Relaxed structures: P-31m BaSb2O6(10-11) on Fm-3m CaF2(110)

2 cells of BaSb2O6(10-11) on 4 of CaF2(110), with [1-210] along [001]; the film is strained by +4.1% and +2.1% in the plane and −2.6% along its normal. The learned potential PET-MAD placed the film on the substrate, for up to three pairs of terminations. DFT then relaxed up to 6 Å on each side of the interface, with the rest of the substrate held and the rest of the film rigid, and the same atoms of each slab alone.

The interface (12 Ba, 40 Ca, 80 F, 72 O and 24 Sb atoms), relaxed in r2SCAN+rVV10:
228
Lattice="0 5.4269 0 -15.3495 0 0 0 0 51.84" pbc="T T F"
F -15.347 1.426 6.501
F -11.509 1.426 6.501
F -7.672 1.426 6.501
F -3.835 1.426 6.501
F -15.346 4 6.509
F -11.509 4 6.509
F -7.671 4 6.509
F -3.834 4 6.509
Ca -13.428 2.713 6.688
Ca -9.591 2.713 6.688
Ca -5.753 2.713 6.688
Ca -1.916 2.713 6.688
Ca -11.511 0 8.36
Ca -7.673 0 8.36
Ca -3.836 0 8.36
Ca 0.001 0 8.36
F -13.429 1.349 8.463
F -9.591 1.349 8.463
F -5.754 1.349 8.463
F -1.917 1.349 8.463
F -13.428 4.078 8.464
F -9.591 4.078 8.464
F -5.754 4.078 8.464
F -1.916 4.078 8.464
F -11.511 1.355 10.346
F -7.673 1.355 10.346
F -3.836 1.355 10.346
F 0.001 1.355 10.346
F -11.511 4.071 10.347
F -7.674 4.071 10.347
F -3.836 4.071 10.347
F 0.001 4.071 10.347
Ca -13.43 2.713 10.382
Ca -9.593 2.713 10.382
Ca -5.755 2.713 10.382
Ca -1.918 2.713 10.382
Ca -11.512 0 12.276
Ca -7.675 0 12.276
Ca -3.837 0 12.276
Ca 0 0 12.276
F -13.431 1.357 12.276
F -9.593 1.357 12.276
F -5.756 1.357 12.276
F -1.919 1.357 12.276
F -13.431 4.07 12.276
F -9.593 4.07 12.276
F -5.756 4.07 12.276
F -1.919 4.07 12.276
F -11.512 1.357 14.195
F -7.675 1.357 14.195
F -3.837 1.357 14.195
F 0 1.357 14.195
Ca -13.431 2.713 14.195
Ca -9.593 2.713 14.195
Ca -5.756 2.713 14.195
Ca -1.919 2.713 14.195
F -11.512 4.07 14.195
F -7.675 4.07 14.195
F -3.837 4.07 14.195
F 0 4.07 14.195
Ca -11.512 0 16.114
Ca -7.675 0 16.114
Ca -3.837 0 16.114
Ca 0 0 16.114
F -13.431 1.357 16.114
F -9.593 1.357 16.114
F -5.756 1.357 16.114
F -1.919 1.357 16.114
F -13.431 4.07 16.114
F -9.593 4.07 16.114
F -5.756 4.07 16.114
F -1.919 4.07 16.114
F -11.512 1.357 18.032
F -7.675 1.357 18.032
F -3.837 1.357 18.032
F 0 1.357 18.032
Ca -13.431 2.713 18.032
Ca -9.593 2.713 18.032
Ca -5.756 2.713 18.032
Ca -1.919 2.713 18.032
F -11.512 4.07 18.032
F -7.675 4.07 18.032
F -3.837 4.07 18.032
F 0 4.07 18.032
Ca -7.659 0.038 19.926
F -13.397 1.319 19.926
F -9.624 1.374 19.942
F -9.573 4.098 19.937
F -5.721 4.104 19.92
Ca -11.521 5.413 19.925
Ca -0.008 5.384 19.943
Ca -3.846 0.011 19.969
F -1.908 1.34 19.982
F -5.775 1.397 19.981
F -13.484 4.028 19.966
F -1.946 4.045 19.97
F -11.584 3.977 21.736
Ca -9.606 2.79 21.827
F -7.553 4.15 21.794
F -15.207 1.175 21.854
F -11.482 1.308 21.941
F -3.904 1.449 21.855
F -7.756 1.474 21.852
Ca -13.449 2.591 21.903
Ca -1.964 2.633 21.905
Ca -5.739 2.83 21.934
F -0.082 3.894 21.893
F -3.854 4.179 21.953
F -9.537 4.387 23.353
F -1.796 1.067 23.502
Ca -7.638 0.137 23.644
Ca -11.589 5.248 23.649
F -13.375 3.901 23.731
Ca -15.342 5.123 23.738
F -5.821 1.521 23.792
Ca -3.927 0.291 23.86
F -2.284 4.059 24.031
F -5.817 4.26 24.015
F -13.52 1.075 24.052
F -9.708 1.553 24.229
O -0.266 3.395 25.461
O -3.164 2.097 25.601
O -10.73 4.934 25.707
O -7.864 0.44 25.869
Sb -2.027 3.69 26.076
O -3.712 4.812 26.244
Sb -9.599 1.075 26.277
O -11.303 2.129 26.423
Ba -13.979 1.728 26.582
Ba -6.334 3.624 26.631
O -1.337 0.029 26.855
O -8.947 2.808 27.049
Sb -3.005 1.023 27.255
Sb -10.68 3.804 27.327
O -4.85 1.648 27.74
O -12.586 4.315 27.723
O -1.977 2.685 27.79
O -9.755 0.032 27.963
O -3.127 0.398 29.142
O -13.68 2.133 29.121
O -5.953 4.808 29.084
O -10.82 3.16 29.206
Sb -4.98 1.058 29.632
Sb -12.669 3.796 29.65
O -6.663 2.114 29.914
O -14.354 4.824 29.958
Ba -1.625 3.756 30.223
Ba -9.318 1.088 30.266
O -11.933 0.024 30.522
O -4.25 2.711 30.527
Sb -13.616 1.069 30.799
Sb -5.941 3.782 30.799
O -4.928 0.009 31.335
O -0.123 1.707 31.252
O -12.603 2.723 31.335
O -7.798 4.42 31.252
O -8.964 2.142 32.608
O -1.29 4.855 32.608
O -13.765 0.443 32.691
O -6.09 3.156 32.691
Sb -0.273 1.08 33.144
Sb -7.948 3.793 33.144
O -1.974 2.13 33.406
O -9.649 4.843 33.406
Ba -4.601 1.078 33.721
Ba -12.276 3.791 33.721
O -7.231 0.019 34.04
O -14.906 2.732 34.04
Sb -8.932 1.069 34.3
Sb -1.258 3.782 34.3
O -0.245 0.009 34.837
O -10.789 1.707 34.754
O -7.919 2.723 34.837
O -3.114 4.42 34.754
O -4.281 2.142 36.11
O -11.955 4.855 36.11
O -9.082 0.443 36.193
O -1.407 3.156 36.193
Sb -10.939 1.08 36.645
Sb -3.264 3.793 36.645
O -12.639 2.13 36.908
O -4.965 4.843 36.908
Ba -15.267 1.078 37.223
Ba -7.593 3.791 37.223
O -2.547 0.019 37.542
O -10.222 2.732 37.542
Sb -4.249 1.069 37.802
Sb -11.923 3.782 37.802
O -10.91 0.009 38.339
O -6.105 1.707 38.256
O -3.236 2.723 38.339
O -13.78 4.42 38.256
O -14.947 2.142 39.611
O -7.272 4.855 39.611
O -4.398 0.443 39.695
O -12.072 3.156 39.695
Sb -6.255 1.08 40.147
Sb -13.93 3.793 40.147
O -7.956 2.13 40.409
O -0.281 4.843 40.409
Ba -10.578 1.058 40.685
Ba -2.903 3.771 40.685
O -13.22 0.024 41.061
O -5.545 2.737 41.061
Sb -14.91 1.078 41.319
Sb -7.235 3.792 41.319
O -1.363 1.805 41.749
O -9.038 4.519 41.749
O -6.218 0.035 41.861
O -13.893 2.748 41.861
O -10.284 2.312 42.921
O -2.61 5.026 42.921
O -15.08 0.518 43.243
O -7.406 3.231 43.243
Sb -1.593 1.202 43.645
Sb -9.267 3.916 43.645
O -3.332 2.223 43.706
O -11.006 4.936 43.706
Ba -5.779 1.102 44.209
Ba -13.454 3.816 44.209
O -8.705 0.193 44.574
Sb -10.416 1.251 44.562
O -1.03 2.907 44.574
Sb -2.742 3.965 44.562
O -12.143 1.595 45.201
O -4.468 4.309 45.201
O -1.753 0.12 45.289
O -9.428 2.833 45.289

The strained slab of P-31m BaSb2O6(10-11) alone (12 Ba, 72 O and 24 Sb atoms), relaxed in r2SCAN+rVV10:
108
Lattice="0 5.4269 0 -15.3495 0 0 0 0 33.6" pbc="T T F"
O -2.83 2.037 7.007
O -10.505 4.75 7.006
O -7.797 0.541 7.095
O -0.121 3.255 7.094
Sb -9.513 0.896 7.732
O -11.215 1.965 7.704
Sb -1.837 3.61 7.732
O -3.539 4.679 7.704
Ba -14.12 1.038 8.07
Ba -6.446 3.749 8.07
Sb -2.976 0.946 8.64
O -8.919 2.639 8.582
Sb -10.652 3.659 8.639
O -1.244 5.354 8.582
O -4.841 1.618 9.034
O -12.517 4.331 9.034
O -1.972 2.555 9.37
O -9.648 5.268 9.37
O -13.699 2.119 10.423
O -6.024 4.832 10.422
O -3.211 0.34 10.526
O -10.886 3.053 10.526
Sb -5.01 1.07 10.956
Sb -12.686 3.784 10.956
O -6.692 2.134 11.212
O -14.367 4.847 11.213
Ba -9.329 1.107 11.595
Ba -1.654 3.82 11.596
O -11.964 0.008 11.854
O -4.29 2.722 11.854
Sb -13.649 1.073 12.129
Sb -5.975 3.787 12.129
O -0.156 1.712 12.582
O -7.831 4.425 12.582
O -4.962 0.014 12.665
O -12.636 2.728 12.665
O -8.998 2.147 13.938
O -1.323 4.86 13.938
O -13.798 0.447 14.021
O -6.124 3.161 14.021
Sb -0.306 1.085 14.474
Sb -7.981 3.798 14.474
O -2.007 2.135 14.736
O -9.682 4.848 14.736
Ba -4.635 1.083 15.051
Ba -12.309 3.796 15.051
O -7.264 0.024 15.37
O -14.939 2.737 15.37
Sb -8.966 1.073 15.63
Sb -1.291 3.787 15.63
O -10.822 1.712 16.084
O -3.147 4.425 16.084
O -0.278 0.014 16.167
O -7.953 2.728 16.167
O -4.314 2.147 17.44
O -11.989 4.86 17.44
O -9.115 0.447 17.523
O -1.44 3.161 17.523
Sb -10.972 1.085 17.976
Sb -3.297 3.798 17.976
O -12.673 2.135 18.238
O -4.998 4.848 18.238
Ba -15.3 1.083 18.553
Ba -7.626 3.796 18.553
O -2.58 0.024 18.872
O -10.255 2.737 18.872
Sb -4.282 1.073 19.132
Sb -11.957 3.787 19.132
O -6.138 1.712 19.586
O -13.813 4.425 19.586
O -10.944 0.014 19.669
O -3.269 2.728 19.669
O -14.98 2.147 20.941
O -7.305 4.86 20.941
O -4.431 0.447 21.025
O -12.106 3.161 21.025
Sb -6.288 1.085 21.477
Sb -13.963 3.798 21.477
O -7.989 2.135 21.739
O -0.314 4.848 21.739
Ba -10.611 1.062 22.015
Ba -2.936 3.776 22.015
O -13.253 0.029 22.391
O -5.578 2.742 22.391
Sb -14.943 1.083 22.649
Sb -7.268 3.796 22.649
O -1.396 1.81 23.079
O -9.071 4.523 23.079
O -6.251 0.04 23.191
O -13.926 2.753 23.191
O -10.318 2.317 24.251
O -2.643 5.031 24.251
O -15.114 0.523 24.573
O -7.439 3.236 24.573
Sb -1.626 1.207 24.975
O -3.365 2.228 25.036
Sb -9.301 3.921 24.975
O -11.04 4.941 25.036
Ba -5.813 1.107 25.539
Ba -13.487 3.82 25.539
O -8.738 0.198 25.904
Sb -10.45 1.256 25.892
O -1.064 2.912 25.904
Sb -2.775 3.97 25.892
O -12.176 1.6 26.531
O -4.501 4.314 26.531
O -1.786 0.124 26.619
O -9.461 2.838 26.619
